Relaxed structures: amorphous SiO2/HfO2 with an oxide layer of 75% Yb and 25% B

Each slab has the added oxide between SiO2 below and HfO2 above. Learned potentials melted, quenched and relaxed it. DFT then relaxed only its middle, for up to 12 steps.

A slab (B2Hf24O108Si24Yb6), relaxed in r2SCAN:
164
Lattice="10.5 0 0 0 10.5 0 0 0 29" pbc="T T F"
O 6.974 1.133 5.142
O 4.211 0.313 5.323
O 9.504 0.503 5.332
O 8.792 3.213 5.332
O 1.548 0.157 5.367
Si 8.408 1.641 5.731
O 10.424 8.464 5.86
Si 5.689 0.572 5.993
Si 2.854 0.858 6.039
O 9.564 5.928 5.98
Si 0.152 10.073 6.026
O 3.076 2.492 6.114
Si 8.686 4.574 6.277
O 7.142 5.053 6.259
O 6.045 9.573 6.487
Si 9.586 7.378 6.757
O 4.683 4.481 6.876
O 8.088 7.968 6.857
O 5.433 1.809 7.029
Si 4.251 2.934 7.175
Si 5.97 5.375 7.323
O 8.391 1.663 7.366
O 5.741 6.997 7.402
Si 6.633 8.383 7.4
O 2.651 0.529 7.649
O 0.504 2.255 7.704
O 0.215 10.229 7.661
O 9.149 4.119 7.771
Si 9.465 2.589 8.168
Si 1.196 0.878 8.283
O 10.138 7.206 8.291
O 3.826 2.789 8.715
O 6.43 4.784 8.758
O 6.766 9.087 8.842
O 2.214 7.022 9.374
Si 0.593 6.784 9.542
O 9.232 2.383 9.722
O 1.656 1.334 9.774
Si 2.901 2.426 10
O 0.296 5.237 10.013
O 4.52 8.46 10.033
Si 6.103 5.216 10.311
O 4.625 5.934 10.293
Si 5.966 9.184 10.263
Si 3.567 7.182 10.386
O 2.296 3.802 10.585
O 5.648 0.219 10.663
O 7.378 6.119 10.764
O 10.443 7.59 10.829
O 3.722 1.843 11.221
Si 0.991 4.434 11.246
Si 9.361 2.16 11.287
O 6.003 3.959 11.33
O 6.983 8.669 11.415
O 9.697 0.6 11.499
Hf 8.514 7.468 11.628
O 2.884 7.384 11.814
Si 4.819 0.89 11.876
O 0.041 3.19 11.854
O 8.104 2.629 12.119
O 1.284 9.917 12.534
Si 6.634 3.155 12.608
O 1.156 5.298 12.602
O 4.012 10.266 12.741
O 5.758 1.789 12.82
Yb 1.154 7.509 12.819
Si 10.174 10.27 12.809
O 9.567 8.782 12.934
O 9.165 6.2 13.08
Si 2.601 10.139 13.516
O 6.828 3.954 13.96
O 9.924 0.699 14.06
Yb 10.387 4.001 14.075
O 2.342 0.996 14.325
B 8.552 6.092 14.307
O 2.521 8.75 14.358
O 7.384 6.764 14.519
O 1.644 3.455 15.08
O 9.145 2.629 15.207
O 9.138 5.295 15.236
B 9.617 1.265 15.352
Si 1.805 1.904 15.554
O 4.949 6.159 15.603
Si 6.414 6.825 15.838
O 6.007 8.393 15.906
Yb 7.506 3.893 15.997
Yb 3.776 8.044 15.955
O 8.672 0.477 16.19
O 0.401 1.289 16.158
O 5.305 0.43 16.279
O 2.386 6.526 16.511
O 5.48 3.367 16.605
Yb 3.695 4.673 16.623
O 2.894 1.88 16.733
Hf 6.991 10.029 16.689
O 7.155 6.156 17.128
Hf 5.075 1.752 17.717
O 7.92 3.111 17.961
O 3.631 8.52 18.023
Yb 9.43 1.544 18.157
O 7.386 8.681 18.172
O 6.831 0.73 18.297
O 0.477 3.127 18.265
O 0.415 7.942 18.325
O 3.977 5.834 18.427
O 3.688 3.32 18.451
Hf 2.195 7.06 18.466
Hf 2.1 1.875 18.688
O 0.883 0.349 18.864
O 3.706 0.655 18.905
Hf 7.466 6.838 19.137
O 8.892 5.339 19.526
O 9.076 0.066 19.679
O 6.192 5.379 19.72
O 1.759 5.515 19.712
Hf 7.477 3.769 19.772
Hf 0.145 9.212 19.758
Hf 4.104 9.404 19.835
Hf 0.245 4.271 19.873
Hf 4.24 4.533 19.881
Hf 7.254 9.798 19.931
O 5.627 2.955 20.183
O 5.831 8.035 20.174
O 9.189 2.799 20.323
O 8.854 8.033 20.283
O 2.195 8.367 20.257
O 1.964 2.873 20.395
O 5.567 0.067 20.468
O 0.366 4.019 21.941
O 3.859 4.019 21.938
O 7.37 4.017 21.941
O 0.365 9.268 21.934
O 3.862 9.267 21.933
O 7.37 9.267 21.935
O 0.363 1.491 22.136
O 3.861 1.49 22.133
O 7.367 1.489 22.13
O 0.362 6.738 22.134
O 3.865 6.739 22.134
O 7.363 6.738 22.13
Hf 2.112 2.606 22.425
Hf 5.613 2.604 22.417
Hf 9.115 2.608 22.423
Hf 2.112 7.853 22.416
Hf 5.614 7.854 22.418
Hf 9.114 7.855 22.416
Hf 0.363 0.015 23.521
Hf 3.862 0.015 23.52
Hf 7.365 0.019 23.52
Hf 0.363 5.268 23.527
Hf 3.862 5.267 23.525
Hf 7.363 5.27 23.524
O 5.614 1.163 23.943
O 9.113 1.165 23.95
O 2.115 3.972 23.901
O 5.61 3.973 23.889
O 9.118 3.973 23.899
O 2.112 6.415 23.948
O 9.109 6.416 23.948
O 2.116 9.219 23.89
O 5.614 9.222 23.889
O 9.116 9.222 23.891
O 2.112 1.161 23.951
O 5.615 6.415 23.951

A slab (B2Hf24O108Si24Yb6), relaxed in r2SCAN:
164
Lattice="10.5 0 0 0 10.5 0 0 0 29" pbc="T T F"
O 3.003 5.303 5.262
O 2.218 7.992 5.295
O 0.328 6.162 5.495
O 0.389 10.054 5.532
O 3.007 0.001 5.824
O 3.948 2.685 5.815
Si 1.937 6.441 5.8
O 8.006 0.011 5.953
O 5.602 4.932 6.042
O 9.13 8.247 6.021
Si 4.059 4.326 6.108
Si 1.809 9.397 6.057
O 8.254 5.712 6.259
Si 9.46 9.825 6.316
Si 9.542 6.713 6.373
Si 3.913 1.186 6.534
O 5.473 0.71 6.69
Si 6.841 5.403 7.039
Si 6.946 0.243 7.196
O 2.064 6.485 7.425
O 3.537 4.511 7.588
O 1.465 8.93 7.62
O 9.767 10.467 7.806
O 6.519 6.773 7.862
O 10.076 6.903 7.899
O 3.166 1.264 7.98
O 7.665 1.368 8.147
O 7.048 4.171 8.094
O 6.835 9.361 8.066
Si 1.074 7.456 8.26
Si 9.141 1.09 8.822
Si 6.793 7.977 8.921
O 10.055 2.446 9.058
Si 3.405 4.125 9.13
Si 2.827 0.518 9.392
O 4.841 3.362 9.399
O 2.015 3.373 9.465
Si 6.304 4.061 9.566
O 1.272 0.773 9.657
O 5.441 8.227 9.698
O 3.268 9.495 9.736
O 1.189 7.267 9.833
Si 0.89 2.337 9.999
O 3.421 5.469 10.031
O 7.957 7.797 10.02
O 8.901 0.39 10.268
O 5.952 5.447 10.442
O 7.274 3.163 10.519
O 3.525 1.379 10.568
Si 4.411 8.861 10.708
Si 4.529 5.964 11.103
Si 0.454 6.686 11.177
O 10.002 5.402 11.265
O 4.153 7.505 11.548
O 0.748 2.415 11.602
Si 8.386 7.843 11.617
O 10.014 7.953 11.655
O 4.928 10.055 11.729
Si 8.643 0.247 11.831
Si 4.287 1.065 11.928
O 5.292 2.369 12.031
Si 6.878 2.72 12.035
O 1.688 6.426 12.182
O 7.925 9.34 12.233
O 7.508 1.269 12.392
O 4.19 5.268 12.553
O 7.762 6.757 12.577
O 9.909 0.542 12.754
Si 0.266 1.887 13.088
O 7.111 3.843 13.119
Yb 8.899 5.019 13.072
Si 2.691 5.779 13.232
O 3.557 1.289 13.309
O 2.332 4.301 13.732
O 10.082 3.224 13.753
Yb 4.392 3.288 13.976
O 1.232 1.466 14.32
O 2.903 6.877 14.358
Yb 6.716 10.055 14.392
O 5.622 1.652 14.947
O 9.046 5.915 15.091
O 4.826 9.49 15.063
O 5.529 6.828 15.212
Hf 1.228 3.309 15.267
Yb 3.431 0.645 15.488
O 3.164 2.871 15.586
O 7.813 8.728 15.595
Hf 3.846 7.824 15.728
O 7.636 0.834 15.819
O 0.801 5.345 15.779
B 6.532 1.64 16.038
Hf 7.274 6.852 15.955
B 10.044 5.769 16.054
O 2.501 9.25 16.279
O 6.822 4.984 16.76
O 0.642 3.115 17.104
O 6.242 2.22 17.203
Yb 8.667 9.901 17.336
O 9.656 5.965 17.387
O 3.559 6.583 17.423
O 10.435 8.571 17.422
O 10.347 0.672 17.635
O 2.929 0.948 17.557
O 6.738 7.217 17.888
Hf 1.433 9.993 17.875
Yb 1.729 4.761 18.011
Hf 5.142 5.118 18.047
O 3.676 3.828 18.199
Hf 8.082 4.838 18.365
O 6.812 10.294 18.413
O 8.772 3.089 18.463
Hf 6.833 1.813 19.111
Hf 10.382 2.076 19.106
O 6.393 4.009 19.116
Hf 10.225 7.493 19.133
Hf 3.165 2.077 19.199
O 4.646 8.867 19.227
Hf 3.283 7.529 19.321
O 1.596 8.642 19.319
O 8.657 8.7 19.293
Hf 6.625 8.568 19.395
O 1.473 3.309 19.488
O 1.466 6.169 19.57
O 1.533 0.786 19.668
O 4.977 1.315 19.734
O 8.753 6.045 19.749
O 4.827 6.138 19.708
O 8.616 1.027 19.771
O 6.767 2.145 21.348
O 10.268 2.147 21.349
O 3.271 7.392 21.335
O 6.774 7.396 21.334
O 10.277 7.393 21.332
O 3.27 2.144 21.352
O 3.274 4.863 21.535
O 6.772 4.866 21.527
O 10.272 4.865 21.532
O 3.272 10.117 21.539
O 6.771 10.119 21.543
O 10.274 10.119 21.537
Hf 1.522 0.733 21.831
Hf 5.021 0.734 21.835
Hf 8.523 0.734 21.832
Hf 1.524 5.98 21.815
Hf 5.022 5.982 21.814
Hf 8.523 5.983 21.813
Hf 3.273 3.398 22.933
Hf 6.771 3.401 22.928
Hf 10.27 3.399 22.931
Hf 3.272 8.641 22.923
Hf 6.773 8.643 22.924
Hf 10.274 8.642 22.92
O 1.518 2.099 23.305
O 5.023 2.103 23.308
O 8.52 2.105 23.304
O 1.522 4.542 23.349
O 5.024 4.547 23.349
O 8.519 4.548 23.347
O 1.522 7.344 23.291
O 5.026 7.349 23.286
O 8.525 7.35 23.286
O 1.522 9.786 23.352
O 5.019 9.79 23.358
O 8.525 9.791 23.353

A slab (B2Hf24O108Si24Yb6), relaxed in r2SCAN:
164
Lattice="10.5 0 0 0 10.5 0 0 0 29" pbc="T T F"
O 5.545 3.432 5.339
O 0.218 3.483 5.334
O 7.656 1.917 5.408
O 2.867 2.865 5.372
O 0.972 0.906 5.471
O 0.403 8.743 5.528
O 8.999 10.304 5.527
O 10.279 6.094 5.645
O 8.203 4.44 5.744
Si 1.363 2.436 5.861
Si 7.058 3.302 5.956
Si 0.024 10.211 6.049
Si 9.795 4.607 6.095
O 2.228 7.192 6.057
Si 4.264 2.882 6.219
Si 7.805 0.562 6.273
Si 0.621 7.326 6.268
O 6.435 10.212 6.268
O 4.045 9.175 6.518
O 4.459 1.349 6.747
Si 3.308 7.849 7.066
Si 5.028 10.358 7.051
O 4.31 6.599 7.356
O 1.403 2.57 7.483
O 6.815 3.069 7.527
O 4.238 3.925 7.476
O 10.083 4.404 7.706
O 0.079 10.281 7.687
O 8.265 0.832 7.818
O 2.075 5.135 7.888
O 0.199 7.421 7.852
Si 3.682 5.298 8.11
Si 1.043 3.939 8.283
O 2.537 8.238 8.455
O 5.268 10.115 8.63
Si 9.358 0.05 8.739
Si 6.628 3.311 9.083
Si 1.094 7.976 9.092
O 8.707 9.152 9.274
O 6.424 4.899 9.421
O 5.35 2.43 9.534
O 3.812 5.653 9.686
O 1.334 3.604 9.866
O 9.868 0.873 10.022
O 0.836 9.275 10.012
O 7.851 2.848 10.051
O 1.111 6.764 10.131
Si 5.136 9.633 10.189
O 7.756 6.941 10.345
O 4.2 8.306 10.466
Si 8.007 8.52 10.596
O 1.863 1.167 10.672
Si 0.623 0.17 10.802
Si 6.801 5.727 10.776
O 6.596 9.277 10.776
Si 4.056 6.727 10.863
O 4.598 0.404 11.039
Si 4.928 1.991 11.037
Si 2 2.73 11.091
O 3.618 2.893 11.385
O 5.473 6.312 11.526
Si 7.622 3.068 11.66
Si 1.147 6.522 11.718
O 7.436 4.706 11.861
O 8.889 8.646 11.936
O 6.182 2.358 12.017
O 0.108 5.357 11.959
O 2.857 6.473 11.997
O 0.31 10.346 12.345
O 8.862 2.691 12.557
O 1.415 3.033 12.555
O 0.849 7.819 12.63
Si 10.171 8.938 12.899
Hf 10.145 4.009 13.343
Yb 2.929 3.394 14.294
O 1.495 5.202 14.28
Yb 3.122 6.638 14.381
O 4.414 4.923 14.481
O 9.943 8.98 14.451
O 4.334 1.861 14.636
O 9.131 5.003 14.704
O 0.151 2.722 14.981
O 5.025 7.359 15.208
Yb 6.338 5.503 15.253
Hf 5.722 1.919 15.922
O 6.83 3.525 15.885
O 2.254 7.841 15.894
O 6.987 0.403 15.964
B 10.265 2.126 16.131
Yb 0.361 4.891 16.075
Yb 0.683 9.319 16.082
O 2.255 3.664 16.283
B 5.584 8.008 16.273
O 6.968 7.97 16.329
O 10.075 0.785 16.37
O 9.989 2.962 17.253
O 4.791 8.466 17.349
Hf 8.25 0.192 17.396
O 6.646 5.699 17.439
O 1.282 6.058 17.546
O 9.561 8.875 17.492
O 4.668 2.399 17.582
O 9.264 5.763 17.704
Yb 7.99 3.959 17.823
O 3.844 5.578 17.896
Hf 2.722 7.397 17.934
Hf 7.972 7.378 17.998
O 1.703 9.292 18.022
Hf 2.92 3.531 18.092
O 7.368 1.783 18.274
O 1.923 1.814 18.499
O 7.26 9.454 18.57
Hf 5.398 5.617 19.179
Hf 5.654 2.233 19.337
Hf 0.247 2.341 19.258
O 1.403 4.112 19.329
Hf 0.196 5.738 19.255
Hf 0.212 9.022 19.279
Hf 5.447 9.025 19.27
O 6.632 4.017 19.417
O 9.799 0.444 19.504
O 6.612 7.245 19.457
O 1.419 7.369 19.602
O 4.734 0.383 19.675
O 9.413 3.934 19.713
O 4.098 7.5 19.694
O 9.358 7.46 19.711
O 4.203 3.773 19.77
O 0.143 2.167 21.375
O 5.392 2.166 21.374
O 0.144 5.668 21.377
O 5.394 5.668 21.376
O 0.144 9.166 21.375
O 5.394 9.166 21.376
O 2.865 2.165 21.57
O 8.116 2.164 21.569
O 2.865 5.663 21.571
O 8.116 5.664 21.571
O 2.866 9.162 21.571
O 8.115 9.164 21.571
Hf 3.979 0.414 21.858
Hf 9.229 0.414 21.858
Hf 3.979 3.913 21.859
Hf 9.231 3.913 21.859
Hf 3.98 7.414 21.86
Hf 9.23 7.415 21.859
Hf 1.393 2.163 22.959
Hf 6.643 2.162 22.959
Hf 1.393 5.662 22.962
Hf 6.644 5.662 22.961
Hf 1.394 9.161 22.961
Hf 6.643 9.162 22.959
O 0.098 0.416 23.332
O 5.347 0.417 23.332
O 0.097 3.916 23.333
O 5.348 3.916 23.331
O 0.097 7.418 23.335
O 5.347 7.416 23.334
O 2.539 0.412 23.381
O 7.789 0.412 23.382
O 2.539 3.912 23.385
O 7.789 3.912 23.384
O 2.538 7.41 23.384
O 7.788 7.412 23.383

A slab (B2Hf24O108Si24Yb6), relaxed in r2SCAN:
164
Lattice="10.5 0 0 0 10.5 0 0 0 29" pbc="T T F"
O 1.528 5.65 5.335
O 10.086 7.745 5.434
O 2.357 2.89 5.536
O 7.409 8.107 5.522
O 4.692 8.739 5.475
O 2.846 0.21 5.583
O 0.362 1.265 5.61
O 3.949 4.829 5.959
Si 0.961 7.053 6.016
O 2.122 8.178 5.954
O 8.904 10.155 6.003
Si 1.901 1.433 6.098
Si 2.369 4.428 6.089
O 8.444 2.309 6.235
O 6.804 4.389 6.248
Si 8.849 8.543 6.155
Si 3.306 9.261 6.182
Si 5.981 8.136 6.286
Si 9.491 1.085 6.455
Si 5.364 5.053 6.729
O 5.612 6.641 6.769
Si 8.04 3.655 7.059
O 9.398 4.539 7.31
O 1.598 4.3 7.545
O 0.579 6.617 7.533
O 6.166 9.104 7.593
O 1.927 1.31 7.731
O 8.875 8.168 7.729
O 3.611 9.394 7.781
O 9.86 1.13 8.042
Si 0.256 5.11 8.048
O 5.057 4.369 8.16
O 7.438 3.297 8.536
Si 4.966 9.235 8.672
Si 0.757 1.27 8.847
O 5.16 0.175 9.306
Si 6.079 3.832 9.262
Si 8.713 8.259 9.361
O 0.392 5.084 9.65
O 4.702 8.036 9.748
O 10.251 8.232 9.819
O 0.809 0.06 9.924
O 1.35 2.468 9.865
O 5.283 2.71 10.036
O 7.946 6.988 10.005
O 7.944 9.516 10.102
O 6.31 5.042 10.265
Si 5.093 1.205 10.509
O 2.21 7.909 10.726
O 8.773 4.706 10.956
Si 7.527 5.77 11.002
O 3.589 1.207 11.125
Si 10.29 5.172 11.126
Si 3.799 7.658 11.083
Si 0.666 8.032 11.124
Si 2.293 2.212 11.212
O 6.439 0.864 11.336
O 9.253 0.897 11.305
Si 7.837 0.054 11.36
Si 0.268 0.326 11.446
O 3.869 6.048 11.47
O 2.87 3.612 11.787
O 0.05 6.655 11.759
O 0.355 9.326 12.144
O 1.224 1.414 12.175
O 4.265 8.542 12.308
O 0.371 4.28 12.381
Si 3.825 4.757 12.433
O 7.234 5.903 12.556
O 7.85 10.09 12.929
O 5.184 4.177 13.013
O 7.628 2.316 13.51
B 10.405 4.587 13.613
O 1.855 7.398 13.699
Hf 7.029 4.237 13.809
O 2.986 5.236 13.873
B 1.888 6.124 13.926
Si 7.879 0.807 14.046
O 9.227 4.371 14.178
Yb 3.55 8.788 14.247
O 2.317 10.352 14.422
O 0.777 5.354 14.523
O 9.366 0.686 14.777
Yb 0.603 9.495 14.997
O 6.74 0.463 15.171
O 7.355 5.934 15.186
O 6.199 3.486 15.503
O 5.343 8.532 15.517
Yb 9.38 5.772 15.906
O 9.681 7.933 15.874
Yb 2.282 4.161 16.012
O 2.201 8.219 16.095
Hf 6.124 6.88 16.393
Yb 9.521 1.768 16.602
O 1.03 2.638 16.692
Hf 6.11 10.008 16.735
O 9.029 3.994 17.081
O 0.147 10.315 17.077
Hf 5.796 3.241 17.308
O 3.919 3.997 17.383
O 7.135 8.248 17.372
O 8.071 0.051 17.458
O 1.208 5.058 17.537
O 4.352 6.68 17.473
O 5.186 1.334 17.559
O 6.549 5.256 17.587
Hf 9.223 8.591 17.627
O 4.288 9.548 17.725
Hf 2.886 8.112 17.863
O 9.09 6.524 18.213
O 7.469 2.61 18.492
O 0.708 8.292 18.456
Hf 0.996 3.136 18.673
Hf 8.098 4.683 18.718
O 2.261 1.473 18.913
O 10.028 1.651 18.885
Hf 4.092 5.292 19.039
Hf 0.792 10.421 19.01
Hf 4.138 0.463 19.104
Yb 0.636 6.262 19.223
Hf 7.927 0.82 19.28
O 2.719 6.741 19.369
O 6.132 10.333 19.519
O 5.831 4.255 19.64
O 9.905 4.271 19.638
O 2.633 9.562 19.587
O 9.39 9.703 19.598
O 2.508 4.13 19.668
O 0.815 0.293 21.253
O 4.316 0.291 21.255
O 7.818 0.294 21.255
O 0.818 5.541 21.253
O 4.317 5.542 21.25
O 7.816 5.544 21.252
O 0.821 3.015 21.449
O 4.319 3.015 21.45
O 7.818 3.016 21.448
O 7.819 8.267 21.449
O 0.823 8.266 21.451
O 4.319 8.265 21.45
Hf 2.569 4.13 21.737
Hf 6.069 4.13 21.736
Hf 9.569 4.13 21.735
Hf 2.571 9.38 21.74
Hf 6.069 9.38 21.739
Hf 9.57 9.38 21.738
Hf 0.819 1.543 22.838
Hf 4.319 1.545 22.839
Hf 7.819 1.545 22.838
Hf 0.82 6.793 22.837
Hf 4.319 6.792 22.837
Hf 7.818 6.794 22.837
O 9.569 0.248 23.21
O 2.567 0.252 23.21
O 6.069 0.252 23.21
O 2.571 5.501 23.207
O 6.067 5.5 23.207
O 9.568 5.498 23.207
O 2.569 2.693 23.267
O 6.069 2.692 23.264
O 9.569 2.689 23.26
O 2.57 7.942 23.269
O 6.069 7.941 23.265
O 9.569 7.938 23.261

A slab (B2Hf24O108Si24Yb6), relaxed in r2SCAN:
164
Lattice="10.5 0 0 0 10.5 0 0 0 29" pbc="T T F"
O 2.196 9.582 5.258
O 3.457 1.497 5.398
O 4.907 9.695 5.417
O 2.229 6.995 5.543
O 3.56 4.339 5.641
O 10.252 8.343 5.774
Si 3.481 10.419 5.829
Si 1.383 8.343 5.977
O 7.583 8.795 6.028
Si 3.714 2.834 6.327
Si 2.72 5.62 6.307
O 10.402 2.577 6.538
Si 6.082 9.27 6.493
O 9.355 0.16 6.613
O 1.267 4.969 6.628
Si 9.071 9.065 6.684
O 5.261 2.635 6.848
O 6.335 0.138 7.309
Si 0.986 3.529 7.302
Si 9.438 1.567 7.394
O 2.467 2.821 7.424
O 5.471 8.047 7.357
O 7.912 2.169 7.547
O 3.37 10.364 7.469
O 3.667 6.087 7.554
O 1.453 8.596 7.583
Si 6.341 1.71 7.664
O 9.073 8.654 8.273
Si 4.519 7.212 8.366
Si 2.511 9.425 8.487
O 0.241 3.894 8.675
O 10.253 1.353 8.788
O 9.43 6.233 9.014
O 3.45 8.221 9.077
O 6.014 1.841 9.231
Si 8.925 7.658 9.483
O 5.238 6.457 9.565
O 1.713 10.256 9.615
Si 10.47 5.146 9.689
O 7.384 7.906 9.912
O 1.369 5.951 9.991
Si 0.482 0.71 10.059
Si 5.894 2.168 10.791
O 9.814 7.937 10.812
O 9.826 10.474 10.933
O 1.07 1.795 11.119
O 5.637 3.678 11.126
O 9.923 4.617 11.161
O 4.697 1.192 11.336
Si 6.759 8.264 11.328
Yb 5.006 5.57 11.415
Si 2.103 6.006 11.434
O 5.421 9.152 11.351
O 7.221 1.672 11.628
O 2.938 4.592 11.641
Si 9.525 9.17 11.81
O 3.193 7.092 11.888
O 7.909 9.091 12.2
Si 4.772 10.364 12.216
O 6.606 6.923 12.256
Si 0.561 2.027 12.639
O 0.955 6.064 12.619
O 9.486 2.222 12.726
Si 10.424 4.798 12.738
O 3.308 10.118 12.852
Si 7.916 2.051 13.03
O 1.043 3.542 13.079
O 10.412 9.099 13.114
O 5.733 0.064 13.549
Hf 3.177 3.962 13.608
O 4.563 5.311 13.598
O 1.18 0.969 13.688
O 9.398 4.84 13.93
O 8.017 0.674 13.979
O 7.231 3.119 13.982
B 6.973 10.316 14.048
Si 2.735 0.609 14.055
O 3.491 2.046 14.066
Yb 3.229 7.101 14.087
Hf 6.993 7.361 14.213
O 5.097 8.005 14.42
O 9.002 7.459 14.546
Si 10.353 8.36 14.576
O 2.332 5.16 14.939
O 1.343 7.818 14.903
O 7.17 9.306 14.964
O 2.971 10.231 15.399
Yb 8.239 4.032 15.518
O 6.868 5.992 15.669
O 10.234 9.477 15.761
Yb 5.075 9.542 15.988
Yb 8.546 0.187 16.296
O 9.277 2.288 16.267
O 6.339 0.752 16.613
Hf 2.181 5.552 16.902
B 6.652 6.676 16.882
O 3.162 7.326 16.864
Yb 1.652 9.181 16.874
O 5.732 7.625 17.079
O 3.729 4.392 17.275
O 0.718 4.086 17.614
O 0.6 7.104 17.552
O 8.148 8.973 17.615
O 7.342 3.727 17.694
O 0.718 0.543 17.782
O 7.617 6.36 17.825
O 4.054 9.571 17.822
Hf 10.221 2.174 18.025
Hf 6.352 1.977 18.185
Hf 9.334 7.429 18.274
O 8.353 1.03 18.461
O 4.305 1.916 18.596
Hf 4.198 7.467 18.701
O 2.584 5.802 19.073
Hf 4.012 4.061 19.189
O 5.414 5.777 19.194
Hf 7.303 4.94 19.33
Hf 7.625 9.775 19.386
Hf 4.211 0.011 19.522
Hf 0.692 4.816 19.505
O 9.35 5.785 19.462
O 6.113 0.607 19.658
O 5.826 8.623 19.744
O 9.789 3.213 19.751
O 6.018 3.385 19.84
O 2.919 8.637 19.761
O 2.268 3.362 19.898
O 9.263 8.583 19.861
O 0.702 4.554 21.487
O 4.201 4.553 21.488
O 7.703 4.555 21.487
O 0.702 9.802 21.469
O 4.198 9.801 21.468
O 7.7 9.802 21.471
O 0.703 2.031 21.678
O 4.206 2.029 21.677
O 7.705 2.031 21.679
O 0.702 7.276 21.67
O 4.203 7.276 21.671
O 7.702 7.276 21.67
Hf 2.455 3.145 21.973
Hf 5.954 3.145 21.974
Hf 9.453 3.147 21.973
Hf 2.453 8.393 21.953
Hf 5.953 8.393 21.953
Hf 9.453 8.392 21.953
Hf 0.704 0.556 23.056
Hf 4.204 0.555 23.056
Hf 7.705 0.556 23.058
Hf 0.702 5.812 23.066
Hf 4.202 5.813 23.067
Hf 7.702 5.813 23.068
O 2.451 4.521 23.442
O 5.952 4.521 23.442
O 9.451 4.521 23.442
O 2.454 9.768 23.422
O 5.951 9.767 23.42
O 9.456 9.765 23.421
O 2.454 1.706 23.493
O 5.956 1.705 23.495
O 9.454 1.705 23.495
O 2.452 6.962 23.486
O 5.952 6.963 23.488
O 9.452 6.962 23.488

A slab (B2Hf24O108Si24Yb6), relaxed in r2SCAN:
164
Lattice="10.5 0 0 0 10.5 0 0 0 29" pbc="T T F"
O 2.8 1.732 5.173
O 3.78 4.45 5.266
O 2.109 9.531 5.405
O 5.702 6.305 5.521
O 2.849 6.98 5.598
Si 4.111 5.93 5.917
Si 3.501 2.99 5.955
O 8.087 7.658 5.991
Si 2.239 0.499 6.103
Si 1.842 8.138 6.247
O 0.204 7.961 6.303
O 4.866 2.257 6.445
O 8.111 5.045 6.394
Si 7.133 6.383 6.393
O 0.777 1.049 6.53
O 9.102 10.183 6.508
O 8.94 2.442 6.818
Si 9.228 8.556 6.761
Si 9.775 1.052 7.117
O 2.535 3.349 7.22
O 3.264 0.193 7.384
Si 8.142 3.76 7.419
O 4.159 5.885 7.54
O 6.579 3.515 7.697
O 2.259 8.384 7.816
Si 5.511 2.351 7.919
O 6.653 6.576 7.935
O 4.837 8.443 7.949
Si 3.508 9.333 8.278
Si 5.133 6.892 8.384
O 8.918 8.432 8.351
O 6.283 1.079 8.565
O 9.939 0.973 8.737
Si 2.794 3.078 8.789
O 8.663 4.085 8.93
O 4.367 2.756 8.988
O 1.943 1.716 9.218
O 0.754 9.589 9.54
Si 0.74 0.744 9.677
Si 9.811 8.703 9.742
O 2.322 4.198 9.804
O 3.76 9.522 9.878
O 5.22 7.197 10.009
Si 6.438 0.837 10.164
Si 8.008 3.562 10.339
O 6.406 9.709 10.33
O 10.162 7.3 10.384
O 7.646 1.905 10.518
O 6.58 4.373 10.53
Si 5.08 8.755 10.544
O 2.633 6.632 10.619
Si 2.763 5.119 11.046
O 9.178 9.631 11.008
O 5.169 1.297 11.107
O 0.477 1.013 11.261
O 8.909 3.85 11.614
O 4.186 4.625 11.639
Yb 1.077 7.25 11.835
Si 5.756 4.513 11.908
Si 10.18 10.35 12.109
O 4.856 8.754 12.156
O 1.614 4.962 12.259
Si 5.089 1.787 12.635
O 6.053 3.114 12.759
O 0.699 9.257 12.781
O 6.27 5.633 12.945
O 2.941 7.657 13.148
B 3.915 8.558 13.088
O 9.453 0.722 13.316
O 3.667 1.955 13.342
Yb 8.703 2.841 13.363
O 5.928 0.718 13.559
Si 1.127 4.853 13.842
B 7.227 5.634 13.928
O 10.312 3.946 14.082
O 0.702 6.466 14.088
O 8.063 6.635 14.09
O 3.881 9.48 14.219
Si 5.182 10.387 14.706
O 2.296 4.297 14.799
O 7.35 4.481 14.805
Yb 1.778 8.449 14.758
Yb 2.841 2.37 15.193
O 6.324 9.333 15.173
Yb 9.544 6.952 15.44
O 10.237 8.859 15.367
Yb 9.703 0.34 15.454
O 8.3 1.959 15.518
O 4.598 0.861 15.895
O 1.154 1.181 15.874
Hf 7.452 3.383 16.461
O 1.873 7.345 16.52
O 5.03 7.368 16.536
Si 6.262 8.408 16.486
O 7.64 7.562 16.681
O 3.051 2.305 17.598
O 8.869 4.098 17.63
O 9.944 6.374 17.573
O 6.232 2.276 17.702
O 6.065 9.611 17.67
O 10.042 0.093 17.766
O 6.363 4.873 17.834
Hf 1.328 1.058 17.884
O 2.938 5.016 17.869
O 2.89 10.257 17.892
Hf 4.663 0.984 17.991
Hf 4.66 6.172 18.084
Hf 1.387 6.511 18.147
Hf 8.03 6.289 18.287
O 0.894 2.668 19.035
O 6.161 7.173 19.048
O 3.331 7.363 18.98
O 8.469 8.033 19.24
Hf 2.804 3.707 19.349
O 0.921 8.141 19.257
Hf 9.846 9.465 19.42
Hf 6.239 3.489 19.49
Hf 9.622 3.668 19.488
Hf 6.615 9.042 19.537
Hf 2.748 9.124 19.521
O 4.538 2.381 19.607
O 8.046 2.626 19.798
O 4.694 10.143 19.821
O 1.171 0.049 19.914
O 4.621 4.944 19.884
O 1.154 5.078 19.861
O 8.235 5.224 19.971
O 8.087 10.38 19.983
O 2.874 3.957 21.571
O 6.374 3.956 21.573
O 9.873 3.958 21.574
O 2.874 9.206 21.572
O 6.373 9.207 21.572
O 9.873 9.208 21.571
O 2.874 1.233 21.767
O 6.374 1.234 21.769
O 9.874 1.235 21.768
O 2.874 6.484 21.769
O 6.375 6.483 21.768
O 9.875 6.486 21.765
Hf 1.123 0.122 22.053
Hf 4.624 0.121 22.056
Hf 8.123 0.122 22.056
Hf 1.123 5.372 22.056
Hf 4.624 5.372 22.056
Hf 8.124 5.371 22.056
Hf 2.874 2.707 23.155
Hf 6.374 2.709 23.157
Hf 9.874 2.707 23.157
Hf 2.874 7.957 23.156
Hf 6.375 7.956 23.156
Hf 9.874 7.956 23.154
O 1.127 4.002 23.529
O 4.62 4.002 23.529
O 8.121 4.003 23.531
O 1.122 9.252 23.527
O 4.623 9.251 23.529
O 8.123 9.252 23.529
O 1.123 1.561 23.579
O 4.624 1.561 23.58
O 8.124 1.563 23.581
O 1.123 6.811 23.581
O 4.625 6.811 23.581
O 8.127 6.811 23.581
